Relaxed structures: Pnma Cr3C2(001) on P43212 SiO2(001)

4 cells of Cr3C2(001) on 1 of SiO2(001), with [120] along [100]; the film is strained by −2.1% and −4.7% in the plane and +3.3% along its normal. The learned potential PET-MAD placed the film on the substrate, for up to three pairs of terminations. DFT then relaxed up to 6 Å on each side of the interface, with the rest of the substrate held and the rest of the film rigid, and the same atoms of each slab alone.

The interface (32 C, 48 Cr, 54 O and 27 Si atoms), relaxed in r2SCAN+rVV10:
161
Lattice="7.5179 0 0 0 7.5179 0 0 0 44.8" pbc="T T F"
O 5.375 6.281 7.253
O 0.592 6.908 7.629
Si 6.454 6.85 8.168
Si 1.914 6.713 8.437
O 6.214 0.906 8.699
O 0.964 2.485 8.657
O 2.803 0.404 8.898
O 2.409 5.284 8.859
Si 7.017 2.239 8.992
O 6.764 6.007 9.581
O 6.081 3.348 9.656
O 3.204 2.929 9.873
Si 2.874 1.401 10.203
Si 3.009 4.482 10.17
Si 6.018 4.818 10.371
O 4.439 5.111 10.581
O 4.156 0.876 11.03
O 1.549 1.097 11.094
O 1.935 4.715 11.342
O 6.809 4.719 11.783
O 6.627 0.901 11.906
Si 5.066 0.898 12.345
Si 0.643 0.648 12.36
Si 0.752 5.071 12.382
O 0.88 6.628 12.785
O 4.783 2.212 13.237
O 4.701 7.082 13.162
O 1.024 1.547 13.632
O 0.942 4.195 13.707
O 4.639 4.649 14.084
Si 1.319 2.858 14.518
Si 4.401 3.117 14.508
Si 4.659 6.199 14.499
O 2.869 2.878 14.934
O 3.323 6.575 15.311
O 5.971 6.494 15.385
O 5.306 2.735 15.78
O 0.436 2.817 15.855
O 0.89 6.638 16.232
Si 2.44 6.617 16.648
Si 6.617 2.44 16.667
Si 6.876 6.876 16.657
O 6.638 0.89 17.082
O 2.817 0.436 17.459
O 2.735 5.306 17.534
O 6.494 5.971 17.929
O 6.575 3.323 18.004
O 2.878 2.869 18.381
Si 2.858 1.319 18.796
Si 3.117 4.401 18.806
Si 6.199 4.659 18.816
O 4.649 4.639 19.231
O 4.195 0.942 19.608
O 1.547 1.024 19.683
O 2.212 4.783 20.078
O 7.082 4.701 20.153
O 6.628 0.88 20.53
Si 0.639 0.644 20.945
Si 5.078 0.812 20.949
Si 0.903 5.08 20.965
O 0.889 6.634 21.373
O 4.828 6.912 21.673
O 4.69 1.988 21.979
O 0.998 1.573 22.193
O 0.96 4.222 22.317
O 4.49 4.508 22.518
Si 4.863 5.995 22.991
Si 1.233 2.857 23.126
Si 4.289 3.032 23.135
O 2.766 2.83 23.621
O 6.343 5.979 23.688
O 3.743 6.538 24.022
O 0.272 2.808 24.4
O 1.231 7.087 24.438
O 5.178 2.889 24.457
Si 7.184 6.789 24.806
O 6.358 0.644 25.007
Si 2.656 6.771 25.192
Si 6.476 2.307 25.253
O 3.344 0.526 26.143
O 7.3 5.914 26.211
Cr 4.863 0.8 27.434
Cr 3.085 6.389 27.438
Cr 6.808 2.632 27.549
Cr 1.138 4.609 27.477
Cr 2.472 1.322 27.699
Cr 4.446 3.214 27.719
Cr 6.271 5.051 27.666
Cr 0.607 6.965 27.726
C 3.025 4.559 27.939
C 6.707 0.829 28.03
C 1.129 2.723 27.987
C 4.916 6.44 27.98
C 3.838 1.869 29.007
C 1.983 7.502 29.033
C 5.738 3.719 29.079
C 0.072 5.627 29.059
Cr 2.475 3.246 29.318
Cr 4.367 5.116 29.311
Cr 6.221 6.995 29.329
Cr 0.596 1.346 29.351
Cr 1.989 5.613 29.596
Cr 3.849 7.511 29.648
Cr 5.735 1.858 29.682
Cr 0.112 3.738 29.654
C 1.645 2.189 30.844
C 3.518 4.074 30.837
C 7.291 0.299 30.869
C 5.404 5.944 30.855
Cr 1.805 0.147 31.141
Cr 3.672 2.039 31.137
Cr 5.556 3.92 31.143
Cr 7.444 5.79 31.126
Cr 5.538 0.172 31.733
Cr 7.421 2.054 31.737
Cr 1.784 3.934 31.736
Cr 3.661 5.81 31.732
C 3.513 0.32 32.065
C 5.391 2.202 32.061
C 7.275 4.079 32.062
C 1.638 5.956 32.067
Cr 1.995 1.842 33.197
Cr 3.874 3.721 33.197
Cr 5.754 5.6 33.197
Cr 0.115 7.48 33.197
Cr 4.349 1.366 33.599
Cr 6.229 3.246 33.599
Cr 0.59 5.125 33.599
Cr 2.47 7.005 33.599
C 0.116 1.84 33.78
C 1.995 3.72 33.78
C 3.875 5.599 33.78
C 5.754 7.478 33.78
C 3.057 0.777 35.008
C 4.936 2.657 35.008
C 6.816 4.536 35.008
C 1.177 6.416 35.008
Cr 6.32 1.272 35.187
Cr 0.682 3.151 35.187
Cr 2.561 5.031 35.187
Cr 4.441 6.91 35.187
Cr 1.153 0.803 35.489
Cr 3.033 2.683 35.489
Cr 4.912 4.562 35.489
Cr 6.791 6.442 35.489
C 5.206 0.506 36.758
C 7.086 2.386 36.758
C 1.447 4.265 36.758
C 3.327 6.145 36.758
Cr 3.232 0.602 37.009
Cr 5.112 2.482 37.009
Cr 6.991 4.361 37.009
Cr 1.353 6.241 37.009
Cr 7.041 0.55 37.447
Cr 1.403 2.43 37.447
Cr 3.283 4.309 37.447
Cr 5.162 6.189 37.447
C 1.423 0.53 37.593
C 3.303 2.41 37.593
C 5.182 4.289 37.593
C 7.062 6.169 37.593

The slab of P43212 SiO2(001) alone (54 O and 27 Si atoms), relaxed in r2SCAN+rVV10:
81
Lattice="7.5179 0 0 0 7.5179 0 0 0 32" pbc="T T F"
O 5.375 6.281 6.557
O 0.592 6.908 6.933
Si 6.454 6.85 7.471
Si 1.914 6.713 7.741
O 6.214 0.906 8.003
O 0.964 2.485 7.961
O 2.803 0.404 8.202
O 2.409 5.284 8.163
Si 7.017 2.239 8.296
O 6.764 6.007 8.885
O 6.081 3.348 8.96
O 3.204 2.929 9.177
Si 2.874 1.401 9.507
Si 3.009 4.482 9.474
Si 6.018 4.818 9.675
O 4.439 5.111 9.885
O 4.156 0.876 10.334
O 1.549 1.097 10.398
O 1.935 4.715 10.646
O 6.809 4.719 11.087
O 6.627 0.901 11.21
Si 5.066 0.898 11.649
Si 0.643 0.648 11.664
Si 0.752 5.071 11.686
O 0.88 6.628 12.089
O 4.783 2.212 12.54
O 4.701 7.082 12.466
O 1.024 1.547 12.936
O 0.942 4.195 13.01
O 4.639 4.649 13.387
Si 1.319 2.858 13.822
Si 4.401 3.117 13.812
Si 4.659 6.199 13.803
O 2.869 2.878 14.238
O 3.323 6.575 14.614
O 5.971 6.494 14.689
O 5.306 2.735 15.084
O 0.436 2.817 15.159
O 0.89 6.638 15.536
Si 6.617 2.44 15.971
Si 2.44 6.617 15.952
Si 6.876 6.876 15.961
O 6.638 0.89 16.386
O 2.817 0.436 16.763
O 2.735 5.306 16.838
O 6.494 5.971 17.233
O 6.575 3.323 17.308
O 2.878 2.869 17.685
Si 2.858 1.319 18.1
Si 3.117 4.401 18.11
Si 6.199 4.659 18.12
O 4.649 4.639 18.535
O 4.195 0.942 18.912
O 1.547 1.024 18.987
O 2.212 4.783 19.382
O 7.082 4.701 19.457
O 6.628 0.88 19.834
Si 5.079 0.914 20.244
Si 0.643 0.639 20.253
Si 0.901 5.03 20.311
O 0.906 6.622 20.732
O 4.62 7.086 21.02
O 4.821 2.246 21.133
O 1.005 1.633 21.45
O 0.918 4.124 21.618
O 5.199 4.709 22.107
Si 4.564 3.248 22.367
Si 4.902 6.27 22.381
Si 1.525 2.8 22.477
O 3.013 3.451 22.636
O 6.157 7.012 23.067
O 3.517 6.371 23.271
O 2.335 1.287 23.44
Si 2.252 7.273 23.561
O 5.31 2.554 23.676
O 0.45 2.946 23.754
O 0.996 6.515 24.107
Si 6.723 2.122 24.205
Si 6.896 6.704 24.535
O 6.885 0.828 25.075
O 6.292 5.584 25.373

The strained slab of Pnma Cr3C2(001) alone (32 C and 48 Cr atoms), relaxed in r2SCAN+rVV10:
80
Lattice="7.5179 0 0 0 7.5179 0 0 0 24" pbc="T T F"
Cr 4.974 0.862 6.961
Cr 6.853 2.741 6.961
Cr 1.215 4.621 6.961
Cr 3.094 6.5 6.961
Cr 2.595 1.361 7.151
Cr 4.475 3.24 7.151
Cr 6.354 5.119 7.151
Cr 0.716 6.999 7.151
C 6.854 0.861 7.351
C 1.215 2.74 7.351
C 3.095 4.62 7.351
C 4.975 6.499 7.351
C 2.022 0.054 8.488
C 3.901 1.934 8.488
C 5.781 3.814 8.488
C 0.143 5.693 8.488
Cr 0.647 1.429 8.761
Cr 2.527 3.309 8.761
Cr 4.406 5.188 8.761
Cr 6.285 7.068 8.76
Cr 3.911 0.046 9.072
Cr 5.79 1.925 9.072
Cr 0.152 3.804 9.072
Cr 2.031 5.684 9.072
C 7.332 0.383 10.274
C 1.693 2.263 10.274
C 3.573 4.142 10.274
C 5.452 6.022 10.274
Cr 1.851 0.225 10.579
Cr 3.731 2.105 10.579
Cr 5.61 3.984 10.579
Cr 7.489 5.864 10.579
Cr 5.597 0.239 11.18
Cr 7.476 2.118 11.18
Cr 1.837 3.998 11.18
Cr 3.717 5.877 11.18
C 3.567 0.389 11.503
C 5.447 2.268 11.503
C 7.326 4.148 11.503
C 1.688 6.027 11.503
Cr 0.167 0.031 12.639
Cr 2.046 1.91 12.639
Cr 3.926 3.79 12.639
Cr 5.805 5.669 12.639
Cr 4.401 1.435 13.042
Cr 6.28 3.314 13.042
Cr 0.641 5.194 13.042
Cr 2.521 7.073 13.042
C 5.806 0.029 13.222
C 0.167 1.909 13.222
C 2.047 3.788 13.222
C 3.926 5.668 13.222
C 3.108 0.846 14.45
C 4.988 2.726 14.45
C 6.867 4.605 14.45
C 1.229 6.485 14.45
Cr 6.372 1.34 14.629
Cr 0.733 3.22 14.629
Cr 2.613 5.099 14.629
Cr 4.492 6.979 14.629
Cr 1.204 0.872 14.931
Cr 3.084 2.751 14.931
Cr 4.963 4.631 14.931
Cr 6.843 6.51 14.931
C 5.258 0.575 16.201
C 7.137 2.455 16.201
C 1.499 4.334 16.201
C 3.378 6.214 16.201
Cr 3.284 0.671 16.451
Cr 5.163 2.55 16.451
Cr 7.043 4.43 16.451
Cr 1.404 6.309 16.451
Cr 7.093 0.619 16.889
Cr 1.454 2.498 16.889
Cr 3.334 4.378 16.889
Cr 5.213 6.257 16.889
C 1.475 0.599 17.035
C 3.354 2.479 17.035
C 5.234 4.358 17.035
C 7.113 6.238 17.035

The interface (32 C, 48 Cr, 54 O and 27 Si atoms), relaxed in r2SCAN+rVV10:
161
Lattice="7.5179 0 0 0 7.5179 0 0 0 43.2" pbc="T T F"
O 5.375 6.281 6.519
O 0.592 6.908 6.895
Si 6.454 6.85 7.434
Si 1.914 6.713 7.703
O 0.964 2.485 7.923
O 6.214 0.906 7.965
O 2.409 5.284 8.125
O 2.803 0.404 8.164
Si 7.017 2.239 8.258
O 6.764 6.007 8.847
O 6.081 3.348 8.922
O 3.204 2.929 9.139
Si 3.009 4.482 9.437
Si 2.874 1.401 9.469
Si 6.018 4.818 9.637
O 4.439 5.111 9.847
O 4.156 0.876 10.297
O 1.549 1.097 10.36
O 1.935 4.715 10.608
O 6.809 4.719 11.049
O 6.627 0.901 11.172
Si 0.643 0.648 11.626
Si 5.066 0.898 11.611
Si 0.752 5.071 11.648
O 0.88 6.628 12.051
O 4.701 7.082 12.428
O 4.783 2.212 12.503
O 1.024 1.547 12.898
O 0.942 4.195 12.973
O 4.639 4.649 13.35
Si 1.319 2.858 13.784
Si 4.401 3.117 13.775
Si 4.659 6.199 13.765
O 2.869 2.878 14.2
O 3.323 6.575 14.577
O 5.971 6.494 14.651
O 5.306 2.735 15.047
O 0.436 2.817 15.121
O 0.89 6.638 15.498
Si 6.617 2.44 15.933
Si 2.44 6.617 15.914
Si 6.876 6.876 15.923
O 6.638 0.89 16.349
O 2.817 0.436 16.725
O 2.735 5.306 16.8
O 6.494 5.971 17.195
O 6.575 3.323 17.27
O 2.878 2.869 17.647
Si 2.858 1.319 18.062
Si 3.117 4.401 18.072
Si 6.199 4.659 18.082
O 4.649 4.639 18.497
O 4.195 0.942 18.874
O 1.547 1.024 18.949
O 2.212 4.783 19.344
O 7.082 4.701 19.419
O 6.628 0.88 19.796
Si 0.643 0.646 20.214
Si 5.076 0.953 20.207
Si 0.903 5.079 20.238
O 0.922 6.637 20.619
O 4.774 2.332 20.994
O 4.654 7.185 21.082
O 1.007 1.589 21.459
O 0.944 4.22 21.603
O 4.591 4.735 21.998
Si 4.408 3.172 22.317
Si 1.328 2.86 22.386
Si 4.965 6.257 22.36
O 6.559 6.348 22.679
O 2.889 2.886 22.774
O 5.373 2.705 23.516
O 4.072 6.779 23.599
O 1.462 7.247 23.689
O 0.474 2.724 23.753
Si 7.444 6.76 23.976
Si 6.608 2.218 24.425
O 6.585 0.556 24.543
Si 2.859 7.23 24.575
O 7.442 5.583 25.06
O 3.188 1.142 25.323
C 2.629 6.202 26.094
C 6.375 2.526 26.202
Cr 4.307 2.308 26.646
C 4.357 4.226 26.729
Cr 0.637 6.129 26.745
C 0.653 0.502 26.83
Cr 6.289 0.547 26.753
Cr 2.482 4.364 26.791
Cr 2.496 0.463 27.164
Cr 0.54 2.361 27.244
Cr 6.178 4.189 27.205
Cr 4.292 6.079 27.233
C 2.519 2.462 27.526
C 6.252 6.188 27.476
C 4.537 0.609 27.609
C 0.699 4.367 27.59
Cr 0.394 0.263 28.791
Cr 5.995 2.13 28.754
Cr 4.132 4.011 28.766
Cr 2.255 5.902 28.811
Cr 3.651 1.667 29.065
Cr 1.773 3.558 29.081
Cr 7.41 5.433 29.058
Cr 5.545 7.299 29.079
C 2.28 0.272 29.279
C 0.376 2.165 29.264
C 6.027 4.029 29.256
C 4.152 5.916 29.261
C 4.973 1.107 30.477
C 3.098 2.983 30.472
C 1.207 4.873 30.48
C 6.86 6.742 30.48
Cr 1.702 1.595 30.657
Cr 7.337 3.474 30.654
Cr 5.463 5.343 30.657
Cr 3.593 7.232 30.661
Cr 6.858 1.114 31.017
Cr 4.977 2.992 31.021
Cr 3.1 4.865 31.018
Cr 1.222 6.748 31.034
C 2.76 0.77 32.192
C 0.881 2.65 32.192
C 6.519 4.529 32.192
C 4.639 6.409 32.192
Cr 4.78 0.91 32.518
Cr 2.901 2.79 32.518
Cr 1.021 4.669 32.518
Cr 6.66 6.549 32.518
Cr 1.025 0.915 33.095
Cr 6.664 2.794 33.095
Cr 4.784 4.674 33.095
Cr 2.905 6.553 33.095
C 6.521 0.772 33.404
C 4.641 2.652 33.404
C 2.762 4.531 33.404
C 0.882 6.411 33.404
Cr 3.117 1.126 34.572
Cr 1.237 3.006 34.572
Cr 6.876 4.885 34.572
Cr 4.996 6.765 34.572
Cr 5.481 1.613 34.942
Cr 3.601 3.492 34.942
Cr 1.722 5.372 34.942
Cr 7.36 7.251 34.942
C 1.22 1.112 35.181
C 6.858 2.992 35.181
C 4.979 4.871 35.181
C 3.099 6.751 35.181
C 6.003 0.256 36.259
C 4.123 2.136 36.259
C 2.244 4.015 36.259
C 0.364 5.895 36.259
Cr 7.422 1.674 36.526
Cr 5.542 3.553 36.526
Cr 3.663 5.433 36.526
Cr 1.783 7.312 36.526
Cr 4.127 0.262 36.731
Cr 2.248 2.141 36.731
Cr 0.368 4.021 36.731
Cr 6.006 5.9 36.731

The strained slab of Pnma Cr3C2(001) alone (32 C and 48 Cr atoms), relaxed in r2SCAN+rVV10:
80
Lattice="7.5179 0 0 0 7.5179 0 0 0 24" pbc="T T F"
C 0.589 0.47 6.967
C 6.228 2.35 6.967
C 4.348 4.229 6.967
C 2.469 6.109 6.967
Cr 6.224 0.467 7.139
Cr 4.344 2.346 7.139
Cr 2.465 4.226 7.139
Cr 0.586 6.105 7.139
Cr 2.401 0.403 7.521
Cr 0.521 2.282 7.521
Cr 6.16 4.162 7.521
Cr 4.28 6.041 7.521
C 4.369 0.492 7.803
C 2.49 2.371 7.803
C 0.61 4.25 7.803
C 6.249 6.13 7.803
Cr 0.358 0.239 9.094
Cr 5.997 2.119 9.094
Cr 4.117 3.998 9.094
Cr 2.238 5.878 9.094
Cr 3.636 1.638 9.357
Cr 1.757 3.518 9.357
Cr 7.396 5.397 9.357
Cr 5.516 7.277 9.357
C 2.251 0.253 9.561
C 0.372 2.133 9.561
C 6.01 4.012 9.561
C 4.131 5.892 9.561
C 4.941 1.064 10.768
C 3.062 2.943 10.768
C 1.182 4.822 10.768
C 6.821 6.702 10.768
Cr 1.668 1.549 10.961
Cr 7.307 3.429 10.961
Cr 5.427 5.308 10.961
Cr 3.548 7.188 10.961
Cr 6.821 1.064 11.333
Cr 4.942 2.943 11.333
Cr 3.062 4.823 11.333
Cr 1.183 6.702 11.333
C 2.721 0.723 12.495
C 0.841 2.602 12.495
C 6.479 4.481 12.495
C 4.6 6.361 12.495
Cr 4.741 0.863 12.821
Cr 2.861 2.742 12.821
Cr 0.982 4.622 12.821
Cr 6.62 6.501 12.821
Cr 0.986 0.867 13.398
Cr 6.624 2.747 13.398
Cr 4.745 4.626 13.398
Cr 2.865 6.506 13.398
C 6.481 0.725 13.706
C 4.602 2.604 13.706
C 2.722 4.484 13.706
C 0.843 6.363 13.706
Cr 3.077 1.079 14.874
Cr 1.198 2.958 14.874
Cr 6.836 4.838 14.874
Cr 4.957 6.717 14.874
Cr 5.441 1.565 15.245
Cr 3.562 3.444 15.245
Cr 1.682 5.324 15.245
Cr 7.321 7.203 15.245
C 1.18 1.065 15.483
C 6.819 2.944 15.483
C 4.939 4.824 15.483
C 3.06 6.703 15.483
C 5.963 0.209 16.561
C 4.084 2.088 16.561
C 2.204 3.968 16.561
C 0.325 5.847 16.561
Cr 7.382 1.626 16.829
Cr 5.503 3.506 16.829
Cr 3.623 5.385 16.829
Cr 1.744 7.265 16.829
Cr 4.088 0.214 17.034
Cr 2.208 2.094 17.034
Cr 0.329 3.973 17.034
Cr 5.967 5.853 17.034

The interface (32 C, 48 Cr, 54 O and 27 Si atoms), relaxed in r2SCAN+rVV10:
161
Lattice="7.5179 0 0 0 7.5179 0 0 0 44.8" pbc="T T F"
O 5.362 2.46 7.201
O 1.408 6.568 7.507
O 4.327 6.55 7.522
Si 0.092 6.738 8.328
Si 3.007 6.715 8.275
Si 6.203 2.048 8.377
O 6.999 0.648 8.605
O 2.707 0.671 8.969
O 6.93 5.551 9.083
O 2.679 5.613 9.48
O 6.626 2.971 9.621
O 2.98 3.033 10.066
Si 6.444 4.473 10.224
Si 2.875 1.45 10.349
Si 3.311 4.554 10.498
O 4.925 4.738 10.655
O 4.233 0.964 11.101
O 1.582 1.106 11.258
O 7.46 4.637 11.449
O 2.582 4.826 11.926
O 6.636 0.861 12.042
Si 0.655 0.649 12.485
Si 5.082 0.899 12.47
Si 1.095 5.084 12.505
O 0.88 6.628 12.907
O 4.701 7.082 13.284
O 4.783 2.212 13.358
O 1.024 1.547 13.754
O 0.942 4.195 13.828
O 4.639 4.649 14.205
Si 1.319 2.858 14.64
Si 4.401 3.117 14.63
Si 4.659 6.199 14.621
O 2.869 2.878 15.056
O 3.323 6.575 15.432
O 5.971 6.494 15.507
O 5.306 2.735 15.902
O 0.436 2.817 15.977
O 0.89 6.638 16.354
Si 6.617 2.44 16.789
Si 2.44 6.617 16.77
Si 6.876 6.876 16.779
O 6.638 0.89 17.204
O 2.817 0.436 17.581
O 2.735 5.306 17.656
O 6.575 3.323 18.126
O 6.494 5.971 18.051
O 2.878 2.869 18.503
Si 2.858 1.319 18.918
Si 3.117 4.401 18.928
Si 6.199 4.659 18.938
O 4.649 4.639 19.353
O 4.195 0.942 19.73
O 1.547 1.024 19.805
O 2.212 4.783 20.2
O 7.082 4.701 20.275
O 6.628 0.88 20.652
Si 0.644 0.669 21.082
Si 5.081 1.061 21.07
Si 0.905 5.108 21.073
O 0.881 6.655 21.497
O 4.799 2.569 21.598
O 4.672 7.505 22.21
O 1.046 1.608 22.326
O 0.994 4.235 22.409
O 4.197 4.976 22.564
Si 4.384 3.414 22.9
Si 1.433 2.912 23.187
Si 4.617 6.341 23.336
O 3.002 2.86 23.532
O 5.539 3.233 23.997
O 6.014 6.01 24.086
O 6.616 0.853 24.365
O 3.537 6.754 24.475
O 0.617 2.949 24.591
O 1.001 6.416 24.564
Si 6.635 2.392 24.777
Si 7.012 6.908 25.037
Si 2.329 6.425 25.525
O 2.688 4.839 26.177
O 6.214 2.538 26.354
Cr 3.021 3.276 27.512
Cr 6.881 6.932 27.5
Cr 5.002 1.392 27.553
Cr 1.299 5.061 27.598
Cr 1.789 0.011 27.699
Cr 3.671 5.66 27.714
Cr 7.366 1.807 27.768
Cr 5.521 3.745 27.767
C 3.161 1.44 27.995
C 1.176 3.157 27.962
C 6.974 5.145 28.071
C 5.059 7.046 28.057
C 0.414 0.487 29.122
C 6.068 2.423 29.132
C 4.184 4.304 29.085
C 2.321 6.184 29.064
Cr 3.675 0.048 29.361
Cr 1.782 1.9 29.352
Cr 7.447 3.78 29.376
Cr 5.566 5.657 29.373
Cr 6.049 0.515 29.701
Cr 4.173 2.412 29.671
Cr 2.318 4.286 29.694
Cr 0.418 6.162 29.729
C 2.633 0.86 30.883
C 0.764 2.74 30.89
C 6.392 4.615 30.9
C 4.515 6.504 30.88
Cr 0.607 0.713 31.194
Cr 6.24 2.587 31.185
Cr 4.36 4.469 31.186
Cr 2.484 6.346 31.167
Cr 4.376 0.728 31.774
Cr 2.503 2.603 31.778
Cr 0.622 4.482 31.781
Cr 6.256 6.364 31.781
C 6.405 0.873 32.112
C 4.525 2.754 32.11
C 2.646 4.631 32.112
C 0.766 6.508 32.103
Cr 2.285 0.511 33.242
Cr 0.405 2.39 33.242
Cr 6.044 4.27 33.242
Cr 4.164 6.149 33.242
Cr 7.448 0.036 33.644
Cr 5.568 1.916 33.644
Cr 3.689 3.795 33.644
Cr 1.809 5.675 33.644
C 4.163 0.511 33.825
C 2.283 2.39 33.825
C 0.404 4.269 33.825
C 6.042 6.149 33.825
C 6.859 1.329 35.053
C 4.98 3.208 35.053
C 3.1 5.088 35.053
C 1.221 6.967 35.053
Cr 3.594 1.824 35.232
Cr 1.715 3.703 35.232
Cr 7.353 5.583 35.232
Cr 5.474 7.462 35.232
Cr 1.246 1.353 35.534
Cr 6.885 3.232 35.534
Cr 5.005 5.112 35.534
Cr 3.126 6.991 35.534
C 4.709 1.059 36.803
C 2.829 2.938 36.803
C 0.95 4.818 36.803
C 6.588 6.697 36.803
Cr 6.684 1.153 37.054
Cr 4.804 3.032 37.054
Cr 2.925 4.912 37.054
Cr 1.045 6.791 37.054
Cr 2.873 1.103 37.492
Cr 0.993 2.982 37.492
Cr 6.632 4.862 37.492
Cr 4.752 6.741 37.492
C 0.974 1.083 37.638
C 6.612 2.962 37.638
C 4.733 4.842 37.638
C 2.853 6.721 37.638

The slab of P43212 SiO2(001) alone (54 O and 27 Si atoms), relaxed in r2SCAN+rVV10:
81
Lattice="7.5179 0 0 0 7.5179 0 0 0 32" pbc="T T F"
O 5.362 2.46 6.51
O 1.408 6.568 6.816
O 4.327 6.55 6.831
Si 0.092 6.738 7.638
Si 3.007 6.715 7.584
Si 6.203 2.048 7.686
O 6.999 0.648 7.915
O 2.707 0.671 8.278
O 6.93 5.551 8.393
O 2.679 5.613 8.79
O 6.626 2.971 8.93
O 2.98 3.033 9.375
Si 6.444 4.473 9.534
Si 2.875 1.45 9.659
Si 3.311 4.554 9.807
O 4.925 4.738 9.964
O 4.233 0.964 10.411
O 1.582 1.106 10.568
O 7.46 4.637 10.758
O 2.582 4.826 11.235
O 6.636 0.861 11.351
Si 0.655 0.649 11.794
Si 5.082 0.899 11.779
Si 1.095 5.084 11.815
O 0.88 6.628 12.216
O 4.701 7.082 12.593
O 4.783 2.212 12.668
O 1.024 1.547 13.063
O 0.942 4.195 13.138
O 4.639 4.649 13.515
Si 1.319 2.858 13.949
Si 4.401 3.117 13.94
Si 4.659 6.199 13.93
O 2.869 2.878 14.365
O 3.323 6.575 14.742
O 5.971 6.494 14.817
O 5.306 2.735 15.212
O 0.436 2.817 15.287
O 0.89 6.638 15.663
Si 6.617 2.44 16.098
Si 2.44 6.617 16.079
Si 6.876 6.876 16.088
O 6.638 0.89 16.514
O 2.817 0.436 16.891
O 2.735 5.306 16.965
O 6.575 3.323 17.435
O 6.494 5.971 17.36
O 2.878 2.869 17.812
Si 2.858 1.319 18.228
Si 3.117 4.401 18.237
Si 6.199 4.659 18.247
O 4.649 4.639 18.662
O 4.195 0.942 19.039
O 1.547 1.024 19.114
O 2.212 4.783 19.509
O 7.082 4.701 19.584
O 6.628 0.88 19.961
Si 0.643 0.685 20.387
Si 5.078 1.036 20.39
Si 0.906 5.113 20.393
O 0.861 6.663 20.817
O 4.873 2.494 21.07
O 4.515 7.399 21.378
O 1.179 1.712 21.491
O 1.046 4.323 21.81
O 4.297 4.881 21.936
Si 4.424 3.338 22.37
Si 1.462 2.909 22.507
Si 4.183 6.362 22.553
O 6.649 0.835 22.811
O 3.005 2.822 22.905
O 2.676 6.691 23.106
O 5.494 3.159 23.574
O 0.566 2.796 23.849
O 5.209 6.42 23.817
Si 6.643 2.096 23.901
Si 6.523 7.296 24.069
Si 1.829 5.885 24.219
O 0.316 6.393 24.286
O 6.42 1.034 25.145
O 2.45 4.815 25.086
